Relaxed structures from a DFT study of interstitial H at the Σ5 (210)[001] symmetric tilt grain boundary in fluorite NiSi2

They can include metastable forms and reference structures, such as a clean host or a free molecule. Learned potentials proposed many of the starting structures, and made any amorphous part.

A periodic cell (HNi84Si168), relaxed in r2SCAN with the first 42 atoms held:
253
Lattice="10.7722 0 0 5.3861 12.0437 0 0 0 25.7388" pbc="T T T"
Si 12.147 4.046 0.102
Si 4.014 4.057 0.12
Ni 2.696 5.966 0.09
Si 9.455 10.068 0.102
Si 12.093 10.079 0.12
Ni 10.775 11.988 0.09
Si 9.263 4.115 0.163
Si 6.57 10.136 0.163
Si 6.797 3.93 0.279
Si 14.876 9.952 0.279
Ni 10.621 0.058 0.409
Ni 7.928 6.08 0.409
Si 1.195 1.73 1.262
Si 4.316 1.717 1.298
Si 9.155 1.817 1.287
Si 12.395 7.739 1.298
Si 6.462 7.84 1.287
Si 9.274 7.751 1.262
Ni 6.696 1.787 1.36
Ni 4.003 7.809 1.36
Ni 10.716 3.628 1.915
Ni 8.023 9.65 1.915
Ni 5.268 3.761 1.99
Ni 13.347 9.783 1.99
Si 3.988 5.501 23.761
Si 6.817 5.533 23.784
Si 9.336 5.643 23.813
Si 12.13 5.596 23.805
Si 12.068 11.523 23.761
Si 9.437 11.618 23.805
Si 14.896 11.555 23.784
Si 6.643 11.665 23.813
Ni 5.478 3.757 24.126
Ni 10.667 3.772 24.136
Ni 7.974 9.794 24.136
Ni 13.557 9.779 24.126
Si 9.615 1.795 24.716
Si 6.922 7.817 24.716
Si 6.573 1.77 24.83
Si 3.88 7.792 24.83
Si 2.765 2.062 25.245
Si 10.844 8.084 25.245
Si 12.137 5.444 2.302
Si 3.981 5.64 2.284
Si 9.443 11.466 2.306
Si 12.061 11.663 2.288
Si 6.717 5.473 2.419
Si 9.37 5.471 2.356
Si 6.677 11.493 2.357
Si 14.796 11.497 2.421
Ni 2.697 1.208 3.014
Ni 10.779 7.231 3.008
Ni 8.148 1.218 3.22
Ni 5.453 7.239 3.215
Si 6.71 2.99 3.596
Si 12.107 3.006 3.648
Si 9.421 9.035 3.634
Si 14.791 9.016 3.594
Si 4.006 3.027 3.689
Si 9.449 3.015 3.734
Si 6.749 9.044 3.722
Si 12.083 9.053 3.687
Ni 2.653 4.864 4.136
Ni 10.734 10.892 4.143
Ni 8.098 4.838 4.193
Ni 5.402 10.864 4.195
Si 1.379 0.587 4.836
Si 4.016 0.606 4.833
Si 9.457 6.608 4.823
Si 12.101 6.627 4.822
Si 6.725 0.582 4.874
Si 9.456 0.579 4.903
Si 4.025 6.602 4.863
Si 6.766 6.599 4.888
Ni 5.369 2.379 5.485
Ni 10.827 2.377 5.504
Ni 8.137 8.411 5.469
Ni 13.449 8.406 5.477
Si 4.015 4.212 5.98
Si 6.738 4.178 5.984
Si 9.444 4.196 6.004
Si 12.143 4.219 5.991
Si 6.752 10.223 6.001
Si 9.447 10.248 5.992
Si 12.104 10.244 5.981
Si 14.81 10.212 5.988
Ni 10.79 5.988 6.624
Ni 8.09 12.011 6.644
Ni 5.377 5.962 6.653
Ni 13.462 11.991 6.672
Si 6.73 7.772 7.197
Si 9.467 7.791 7.221
Si 1.364 1.748 7.277
Si 6.724 1.749 7.28
Si 9.442 1.73 7.259
Si 4.052 1.765 7.292
Si 4.032 7.771 7.263
Si 12.126 7.791 7.275
Ni 5.399 9.592 7.746
Ni 2.696 3.592 7.766
Ni 8.1 3.56 7.756
Ni 10.784 9.63 7.761
Si 6.721 5.31 8.423
Si 9.452 5.354 8.411
Si 12.113 5.368 8.427
Si 6.748 11.38 8.433
Si 9.423 11.398 8.443
Si 4.054 5.343 8.475
Si 14.8 11.344 8.469
Si 12.143 11.374 8.493
Ni 8.093 7.141 8.94
Ni 5.39 1.114 9.084
Ni 10.775 1.086 9.056
Ni 13.463 7.138 9.056
Si 6.753 8.945 9.522
Si 9.413 8.99 9.536
Si 6.758 2.938 9.638
Si 9.444 2.916 9.557
Si 1.337 2.953 9.562
Si 4.028 2.966 9.64
Si 4.045 8.967 9.611
Si 12.102 8.988 9.632
Ni 5.406 4.717 10.244
Ni 10.778 4.735 10.232
Ni 8.078 10.761 10.241
Ni 13.478 10.742 10.263
Si 6.771 6.482 10.703
Si 6.706 0.427 10.944
Si 1.258 0.467 10.946
Si 4.082 0.499 10.906
Si 3.989 6.447 10.91
Si 9.291 6.488 10.863
Si 12.157 6.523 10.873
Si 9.49 0.393 10.955
Ni 10.657 8.245 11.235
Ni 5.449 8.297 11.23
Ni 2.606 2.253 11.267
Ni 8.155 2.266 11.284
Si 9.189 4.27 11.853
Si 6.535 10.217 11.867
Si 12.257 4.238 11.958
Si 9.538 10.204 11.959
Si 5.345 4.05 12.413
Si 13.359 9.96 12.36
Si 9.577 1.929 13.034
Si 4.104 1.975 12.988
Si 6.67 1.956 12.988
H 5.525 6.069 13.042
Ni 13.414 6.076 12.959
Si 6.473 7.303 13.021
Si 3.969 7.993 12.965
Si 12.099 7.965 12.986
Ni 10.738 12.039 12.956
Si 1.275 2.083 13.147
Si 9.466 8.021 13.197
Ni 5.5 12.009 13.233
Ni 8.33 6.026 13.547
Si 14.942 10.309 14.125
Si 9.717 4.195 14.173
Ni 12.153 4.216 14.232
Si 3.743 4.297 14.176
Si 6.938 4.286 14.175
Si 6.948 10.161 14.166
Ni 9.405 10.153 14.207
Si 11.841 10.311 14.176
Ni 2.812 2.228 14.847
Ni 8.13 2.367 14.79
Ni 5.421 8.419 14.805
Ni 10.96 8.29 14.911
Si 4.092 0.338 15.128
Si 9.487 0.542 15.218
Si 6.707 0.555 15.174
Si 12.191 6.376 15.181
Si 4.013 6.598 15.196
Si 1.354 0.508 15.258
Si 6.802 6.583 15.353
Si 9.517 6.589 15.415
Ni 5.374 4.811 15.895
Ni 13.469 10.84 15.89
Ni 10.735 4.768 16.127
Ni 8.008 10.81 16.081
Si 1.389 2.996 16.478
Si 6.735 3.004 16.513
Si 4.038 9.028 16.533
Si 9.455 9.042 16.477
Si 4.066 2.982 16.555
Si 9.408 2.983 16.605
Si 6.714 9.008 16.609
Si 12.185 9.027 16.605
Ni 5.415 1.139 16.998
Ni 13.502 7.161 17.044
Ni 10.767 1.159 17.056
Ni 8.078 7.208 17.137
Si 4.059 5.401 17.717
Si 6.703 5.422 17.722
Si 12.139 11.437 17.702
Si 14.788 11.448 17.709
Si 9.427 11.454 17.739
Si 9.403 5.424 17.789
Si 12.142 5.422 17.775
Si 6.707 11.45 17.772
Ni 2.719 3.62 18.369
Ni 8.02 3.624 18.368
Ni 5.33 9.651 18.376
Ni 10.785 9.662 18.366
Si 1.343 1.822 18.863
Si 4.064 1.787 18.853
Si 6.701 1.785 18.864
Si 9.412 1.807 18.871
Si 4.021 7.809 18.884
Si 6.711 7.842 18.91
Si 12.131 7.818 18.871
Si 9.432 7.862 18.905
Ni 2.698 0.047 19.542
Ni 8.064 0.024 19.508
Ni 5.374 6.04 19.52
Ni 10.777 6.068 19.555
Si 6.711 4.252 20.145
Si 9.408 4.277 20.123
Si 6.721 10.303 20.122
Si 14.784 10.282 20.141
Si 4.027 4.243 20.17
Si 12.126 4.26 20.152
Si 9.428 10.287 20.155
Si 12.104 10.273 20.169
Ni 5.377 2.407 20.643
Ni 10.748 2.445 20.623
Ni 13.453 8.437 20.648
Ni 8.058 8.476 20.652
Si 6.733 0.637 21.311
Si 1.352 0.696 21.334
Si 9.401 0.658 21.298
Si 4.034 6.659 21.313
Si 6.714 6.679 21.306
Si 9.428 6.716 21.343
Si 4.006 0.67 21.369
Si 12.09 6.691 21.377
Ni 8.074 4.919 21.907
Ni 5.379 10.947 21.901
Ni 2.679 4.897 21.954
Ni 10.759 10.923 21.954
Si 6.743 3.051 22.428
Si 9.4 3.093 22.41
Si 6.701 9.121 22.419
Si 14.824 9.079 22.429
Si 4.045 3.045 22.51
Si 12.077 3.082 22.509
Si 9.389 9.11 22.518
Si 12.121 9.071 22.514
Ni 2.655 1.308 23.136
Ni 8.072 1.267 23.111
Ni 5.376 7.289 23.112
Ni 10.735 7.331 23.138

A slab (HNi84Si168), relaxed in r2SCAN with the first 42 atoms held:
253
Lattice="10.7722 0 0 5.3861 12.0437 0 0 0 38.74" pbc="T T F"
Si 4.012 5.509 17.195
Si 6.872 5.541 17.186
Si 9.374 5.605 17.165
Si 12.158 5.59 17.237
Si 12.091 11.531 17.195
Si 6.681 11.626 17.165
Si 9.465 11.612 17.237
Si 14.951 11.562 17.186
Ni 5.518 3.776 17.561
Ni 10.69 3.77 17.592
Ni 7.997 9.792 17.592
Ni 13.597 9.798 17.561
Si 9.658 1.778 18.172
Si 6.965 7.8 18.172
Si 6.601 1.78 18.279
Si 3.908 7.803 18.279
Si 2.777 2.06 18.673
Si 10.856 8.082 18.673
Si 12.164 4.05 19.293
Si 4.039 4.059 19.288
Ni 2.717 5.968 19.281
Si 9.471 10.072 19.293
Si 12.118 10.081 19.288
Ni 10.796 11.989 19.281
Si 9.286 4.133 19.361
Si 6.593 10.155 19.361
Si 6.804 3.947 19.474
Si 14.883 9.969 19.474
Ni 10.624 0.05 19.753
Ni 7.931 6.073 19.753
Si 1.223 1.742 20.458
Si 4.324 1.721 20.476
Ni 6.716 1.801 20.549
Si 9.167 1.834 20.487
Si 12.403 7.743 20.476
Ni 4.023 7.823 20.549
Si 9.302 7.764 20.458
Si 6.474 7.856 20.487
Ni 10.736 3.636 21.116
Ni 8.043 9.658 21.116
Ni 5.267 3.76 21.173
Ni 13.346 9.782 21.173
Si 9.517 1.737 6.508
Si 6.821 7.758 6.506
Si 1.122 2.014 6.761
Si 9.196 8.04 6.764
Ni 8.137 5.953 7.136
Ni 5.445 11.973 7.136
Si 9.697 4.136 7.478
Si 6.623 4.195 7.548
Si 7.006 10.156 7.477
Si 14.701 10.217 7.547
Si 4.1 4.177 7.629
Si 12.178 10.198 7.63
Ni 12.168 4.107 7.696
Ni 9.48 10.132 7.697
Ni 8.036 2.37 8.142
Ni 5.342 8.392 8.142
Ni 2.886 2.253 8.201
Ni 10.965 8.274 8.201
Si 4.14 0.37 8.549
Si 12.218 6.39 8.548
Si 6.696 0.511 8.588
Si 4.003 6.532 8.588
Si 1.441 0.54 8.797
Si 9.408 0.557 8.764
Si 6.714 6.579 8.764
Si 9.52 6.562 8.797
Ni 5.393 4.839 9.512
Ni 10.762 4.781 9.516
Ni 8.069 10.803 9.515
Ni 13.472 10.861 9.512
Si 1.409 3.006 9.84
Si 9.488 9.028 9.841
Si 6.737 3.006 9.899
Si 9.411 2.984 9.894
Si 4.044 9.028 9.899
Si 6.718 9.005 9.893
Si 4.093 2.991 9.951
Si 12.172 9.012 9.951
Ni 5.422 1.168 10.507
Ni 13.502 7.19 10.506
Ni 10.792 1.21 10.557
Ni 8.099 7.232 10.557
Si 4.044 5.433 11.184
Si 6.76 5.442 11.184
Si 9.427 5.426 11.174
Si 12.16 5.429 11.154
Si 6.735 11.448 11.174
Si 9.467 11.451 11.154
Si 12.123 11.455 11.184
Si 14.839 11.464 11.184
Ni 8.085 3.612 11.747
Ni 5.391 9.634 11.747
Ni 2.723 3.621 11.784
Ni 10.802 9.643 11.784
Si 1.362 1.839 12.321
Si 4.071 1.802 12.291
Si 6.747 1.8 12.296
Si 9.443 1.826 12.322
Si 4.054 7.822 12.295
Si 6.749 7.848 12.322
Si 12.151 7.824 12.29
Si 9.441 7.861 12.321
Ni 2.719 0.042 12.957
Ni 8.092 0.036 12.977
Ni 5.399 6.057 12.977
Ni 10.798 6.064 12.957
Si 6.737 4.248 13.523
Si 9.454 4.26 13.517
Si 6.761 10.282 13.516
Si 14.816 10.27 13.523
Si 4.057 4.247 13.58
Si 12.136 4.255 13.565
Si 9.443 10.277 13.565
Si 12.136 10.269 13.581
Ni 5.41 2.418 14.076
Ni 10.777 2.451 14.102
Ni 13.489 8.44 14.076
Ni 8.084 8.473 14.102
Si 1.378 0.691 14.746
Si 9.429 0.666 14.745
Si 6.736 6.687 14.745
Si 9.458 6.713 14.746
Si 6.757 0.646 14.755
Si 4.039 0.672 14.777
Si 4.064 6.668 14.755
Si 12.118 6.694 14.777
Ni 8.097 4.904 15.271
Ni 5.404 10.926 15.271
Ni 2.702 4.897 15.369
Ni 10.781 10.919 15.369
Si 4.079 3.053 15.94
Si 6.773 3.056 15.857
Si 9.422 3.098 15.859
Si 4.08 9.077 15.856
Si 6.729 9.12 15.859
Si 12.159 9.075 15.94
Si 12.105 3.087 15.955
Si 9.412 9.109 15.955
Ni 2.688 1.305 16.555
Ni 8.096 1.273 16.565
Ni 5.403 7.295 16.565
Ni 10.767 7.327 16.555
Si 12.157 5.448 21.51
Si 4.002 5.647 21.487
Si 9.464 11.471 21.504
Si 12.082 11.671 21.484
Si 9.383 5.471 21.586
Si 6.691 11.493 21.586
Si 6.712 5.464 21.666
Si 14.791 11.486 21.666
Ni 2.717 1.216 22.195
Ni 10.795 7.237 22.196
Ni 8.159 1.229 22.425
Ni 5.463 7.25 22.425
Si 1.357 3.011 22.843
Si 6.723 3.005 22.782
Si 9.435 9.033 22.841
Si 14.801 9.026 22.784
Si 4.017 3.033 22.877
Si 9.464 3.027 22.935
Si 6.77 9.048 22.933
Si 12.096 9.053 22.878
Ni 8.104 4.832 23.444
Ni 2.674 4.867 23.366
Ni 5.412 10.853 23.442
Ni 10.753 10.892 23.356
Si 1.389 0.596 24.016
Si 4.038 0.62 24.006
Si 9.469 6.618 24.017
Si 12.118 6.641 24.006
Si 6.739 0.591 24.078
Si 9.475 0.592 24.11
Si 4.046 6.613 24.083
Si 6.778 6.613 24.111
Ni 5.388 2.394 24.644
Ni 13.466 8.415 24.65
Ni 10.853 2.388 24.692
Ni 8.156 8.411 24.688
Si 4.05 4.213 25.197
Si 6.741 4.18 25.234
Si 9.463 4.19 25.24
Si 12.163 4.218 25.224
Si 6.764 10.211 25.245
Si 9.466 10.244 25.211
Si 12.13 10.241 25.186
Si 14.821 10.202 25.234
Ni 10.806 6.003 25.791
Ni 8.108 12.027 25.79
Ni 5.393 5.979 25.876
Ni 13.476 12.001 25.87
Si 4.072 1.768 26.445
Si 1.396 1.758 26.472
Si 6.739 1.775 26.457
Si 9.45 1.753 26.455
Si 4.043 7.797 26.465
Si 6.751 7.781 26.452
Si 9.476 7.781 26.463
Si 12.152 7.788 26.454
Ni 8.102 3.546 27.008
Ni 2.748 3.578 27.007
Ni 5.4 9.571 27.016
Ni 10.825 9.607 26.981
Si 9.428 5.38 27.587
Si 12.162 5.387 27.587
Si 6.733 11.399 27.59
Si 9.468 11.405 27.579
Si 6.754 5.335 27.677
Si 4.068 5.366 27.687
Si 12.152 11.383 27.676
Si 14.829 11.363 27.682
Ni 10.791 1.118 28.198
Ni 5.411 1.155 28.219
Ni 8.097 7.139 28.184
Ni 13.481 7.182 28.241
Si 1.337 2.937 28.807
Si 9.428 8.952 28.786
Si 4.051 2.937 28.887
Si 9.451 2.908 28.856
Si 6.753 8.92 28.862
Si 12.14 8.984 28.858
Si 6.774 2.965 28.954
Si 4.087 8.992 28.985
Ni 10.784 4.749 29.228
Ni 8.098 10.754 29.22
Ni 5.408 4.739 29.411
Ni 13.482 10.771 29.417
Si 3.972 0.484 29.986
Si 6.825 0.54 30.025
Si 12.06 6.485 30.037
Si 4.137 6.567 30.013
Si 9.499 0.494 30.112
Si 6.815 6.51 30.089
Si 1.239 0.368 30.221
Si 9.335 6.42 30.209
Ni 2.577 2.242 30.545
Ni 10.703 8.277 30.505
Ni 8.189 2.329 30.63
Ni 5.509 8.324 30.646
Si 4.078 4.004 31.244
Si 9.592 4.104 31.179
Si 12.041 4.104 31.18
Si 6.914 10.104 31.185
Si 9.368 10.124 31.161
Si 12.083 10.104 31.223
Ni 2.734 5.848 31.617
Ni 10.761 11.949 31.619
Si 6.506 1.899 32.067
Si 4.131 1.759 32.247
Si 4 7.662 32.215
Si 12.378 7.927 32.208
H 11.725 7.765 33.534

A slab (HNi84Si168), relaxed in r2SCAN with the first 42 atoms held:
253
Lattice="10.7722 0 0 5.3861 12.0437 0 0 0 38.74" pbc="T T F"
Si 4.012 5.509 17.195
Si 6.872 5.541 17.186
Si 9.374 5.605 17.165
Si 12.158 5.59 17.237
Si 12.091 11.531 17.195
Si 6.681 11.626 17.165
Si 9.465 11.612 17.237
Si 14.951 11.562 17.186
Ni 5.518 3.776 17.561
Ni 10.69 3.77 17.592
Ni 7.997 9.792 17.592
Ni 13.597 9.798 17.561
Si 9.658 1.778 18.172
Si 6.965 7.8 18.172
Si 6.601 1.78 18.279
Si 3.908 7.803 18.279
Si 2.777 2.06 18.673
Si 10.856 8.082 18.673
Si 12.164 4.05 19.293
Si 4.039 4.059 19.288
Ni 2.717 5.968 19.281
Si 9.471 10.072 19.293
Si 12.118 10.081 19.288
Ni 10.796 11.989 19.281
Si 9.286 4.133 19.361
Si 6.593 10.155 19.361
Si 6.804 3.947 19.474
Si 14.883 9.969 19.474
Ni 10.624 0.05 19.753
Ni 7.931 6.073 19.753
Si 1.223 1.742 20.458
Si 4.324 1.721 20.476
Ni 6.716 1.801 20.549
Si 9.167 1.834 20.487
Si 12.403 7.743 20.476
Ni 4.023 7.823 20.549
Si 9.302 7.764 20.458
Si 6.474 7.856 20.487
Ni 10.736 3.636 21.116
Ni 8.043 9.658 21.116
Ni 5.267 3.76 21.173
Ni 13.346 9.782 21.173
H 1.729 1.869 5.301
Si 9.469 1.751 6.485
Si 9.544 7.603 6.481
Si 1.125 2.07 6.652
Si 7.21 7.99 6.731
Ni 8.17 5.872 7.13
Ni 16.139 12.032 7.139
Si 9.69 4.099 7.489
Ni 8.888 9.549 7.486
Si 6.75 10.258 7.534
Si 6.593 4.189 7.557
Si 12.301 10.148 7.572
Si 14.77 10.215 7.571
Ni 12.158 4.131 7.705
Si 4.058 4.189 7.657
Ni 8.016 2.354 8.15
Ni 10.98 8.3 8.136
Ni 5.398 8.386 8.176
Ni 2.85 2.312 8.252
Si 6.663 0.457 8.536
Si 4.136 0.495 8.646
Si 12.22 6.402 8.566
Si 4.016 6.549 8.618
Si 1.448 0.586 8.726
Si 9.361 0.57 8.778
Si 6.736 6.532 8.761
Si 9.507 6.59 8.801
Ni 8.108 10.842 9.43
Ni 5.377 4.831 9.527
Ni 10.746 4.792 9.517
Ni 13.491 10.832 9.516
Si 9.468 9.016 9.746
Si 1.397 3.029 9.88
Si 6.735 3.006 9.899
Si 9.397 2.987 9.9
Si 4.059 9.002 9.919
Si 6.757 9.034 9.926
Si 12.155 9.008 9.923
Si 4.098 2.975 9.985
Ni 5.448 1.175 10.548
Ni 10.8 1.21 10.526
Ni 13.482 7.19 10.514
Ni 8.096 7.234 10.569
Si 6.756 11.443 11.135
Si 9.466 11.453 11.13
Si 4.034 5.44 11.192
Si 6.757 5.444 11.187
Si 9.426 5.435 11.182
Si 12.151 5.425 11.161
Si 12.126 11.44 11.177
Si 14.852 11.463 11.176
Ni 2.726 3.622 11.806
Ni 8.087 3.62 11.755
Ni 5.401 9.637 11.756
Ni 10.777 9.636 11.752
Si 1.358 1.835 12.311
Si 4.078 1.803 12.313
Si 6.76 1.806 12.316
Si 9.445 1.824 12.31
Si 4.051 7.828 12.296
Si 6.753 7.848 12.331
Si 12.136 7.83 12.286
Si 9.44 7.859 12.327
Ni 2.717 0.038 12.941
Ni 8.098 0.031 12.969
Ni 5.397 6.062 12.978
Ni 10.802 6.062 12.966
Si 6.737 4.25 13.526
Si 9.454 4.263 13.522
Si 6.763 10.284 13.516
Si 14.822 10.272 13.524
Si 4.06 4.249 13.594
Si 12.136 4.255 13.576
Si 9.439 10.273 13.553
Si 12.13 10.268 13.559
Ni 5.412 2.422 14.093
Ni 10.773 2.446 14.095
Ni 13.482 8.447 14.07
Ni 8.085 8.473 14.109
Si 1.38 0.687 14.74
Si 9.429 0.659 14.742
Si 6.736 6.69 14.747
Si 9.459 6.714 14.75
Si 6.76 0.645 14.753
Si 4.038 0.67 14.771
Si 4.059 6.672 14.754
Si 12.12 6.697 14.78
Ni 8.096 4.906 15.276
Ni 5.408 10.926 15.275
Ni 2.701 4.899 15.377
Ni 10.783 10.918 15.357
Si 4.079 3.055 15.946
Si 6.775 3.056 15.862
Si 9.422 3.096 15.857
Si 4.077 9.079 15.852
Si 6.73 9.119 15.86
Si 12.158 9.078 15.938
Si 12.103 3.086 15.952
Si 9.415 9.112 15.956
Ni 2.687 1.304 16.551
Ni 8.098 1.272 16.564
Ni 5.399 7.296 16.565
Ni 10.768 7.328 16.557
Si 12.157 5.449 21.507
Si 4.002 5.647 21.487
Si 9.464 11.47 21.507
Si 12.081 11.669 21.487
Si 9.384 5.472 21.585
Si 6.69 11.493 21.585
Si 6.712 5.463 21.666
Si 14.791 11.486 21.666
Ni 2.716 1.215 22.195
Ni 10.795 7.237 22.197
Ni 8.157 1.229 22.425
Ni 5.464 7.25 22.425
Si 1.356 3.011 22.842
Si 6.722 3.005 22.783
Si 9.434 9.033 22.842
Si 14.801 9.027 22.782
Si 4.016 3.033 22.876
Si 9.463 3.027 22.934
Si 6.77 9.049 22.934
Si 12.095 9.055 22.876
Ni 8.104 4.832 23.442
Ni 2.672 4.867 23.364
Ni 5.411 10.854 23.442
Ni 10.751 10.889 23.364
Si 1.389 0.596 24.016
Si 4.038 0.62 24.006
Si 9.468 6.618 24.017
Si 12.117 6.641 24.006
Si 6.736 0.591 24.078
Si 9.473 0.592 24.109
Si 4.043 6.613 24.078
Si 6.78 6.613 24.11
Ni 5.386 2.395 24.643
Ni 13.466 8.416 24.643
Ni 10.85 2.389 24.69
Ni 8.157 8.411 24.691
Si 4.048 4.213 25.195
Si 6.739 4.181 25.232
Si 9.46 4.191 25.241
Si 12.16 4.219 25.221
Si 6.767 10.213 25.241
Si 9.467 10.241 25.22
Si 12.127 10.235 25.195
Si 14.818 10.203 25.232
Ni 10.803 6.004 25.79
Ni 8.11 12.026 25.789
Ni 5.392 5.979 25.869
Ni 13.471 12 25.869
Si 4.072 1.769 26.445
Si 12.151 7.791 26.445
Si 1.394 1.757 26.468
Si 6.736 1.776 26.458
Si 9.443 1.756 26.452
Si 4.043 7.798 26.458
Si 6.75 7.778 26.452
Si 9.474 7.779 26.468
Ni 2.746 3.577 27.003
Ni 8.096 3.551 27.009
Ni 5.402 9.573 27.009
Ni 10.825 9.599 27.003
Si 9.423 5.381 27.587
Si 12.162 5.386 27.581
Si 6.73 11.403 27.587
Si 9.469 11.408 27.581
Si 6.748 5.339 27.678
Si 4.068 5.363 27.678
Si 12.148 11.385 27.678
Si 14.827 11.361 27.677
Ni 10.784 1.12 28.191
Ni 5.409 1.159 28.22
Ni 8.091 7.142 28.191
Ni 13.488 7.181 28.22
Si 1.337 2.936 28.802
Si 9.416 8.958 28.802
Si 4.051 2.944 28.889
Si 9.451 2.913 28.853
Si 6.758 8.934 28.853
Si 12.13 8.965 28.889
Si 6.77 2.967 28.96
Si 4.077 8.989 28.96
Ni 10.787 4.751 29.221
Ni 8.094 10.773 29.221
Ni 5.402 4.742 29.411
Ni 13.481 10.764 29.411
Si 3.985 0.49 29.995
Si 6.825 0.529 30.021
Si 12.063 6.512 29.996
Si 4.132 6.551 30.021
Si 9.498 0.49 30.105
Si 6.805 6.512 30.105
Si 1.238 0.382 30.211
Si 9.317 6.404 30.212
Ni 2.581 2.253 30.549
Ni 10.66 8.275 30.549
Ni 8.193 2.323 30.627
Ni 5.5 8.345 30.626
Si 9.596 4.1 31.179
Si 12.042 4.114 31.161
Si 6.903 10.122 31.179
Si 9.349 10.136 31.161
Si 4.047 4.039 31.254
Si 12.126 10.061 31.254
Ni 2.7 5.903 31.626
Ni 10.779 11.924 31.626
Si 6.528 1.871 32.075
Si 3.835 7.893 32.075
Si 4.155 1.774 32.237
Si 12.234 7.796 32.237
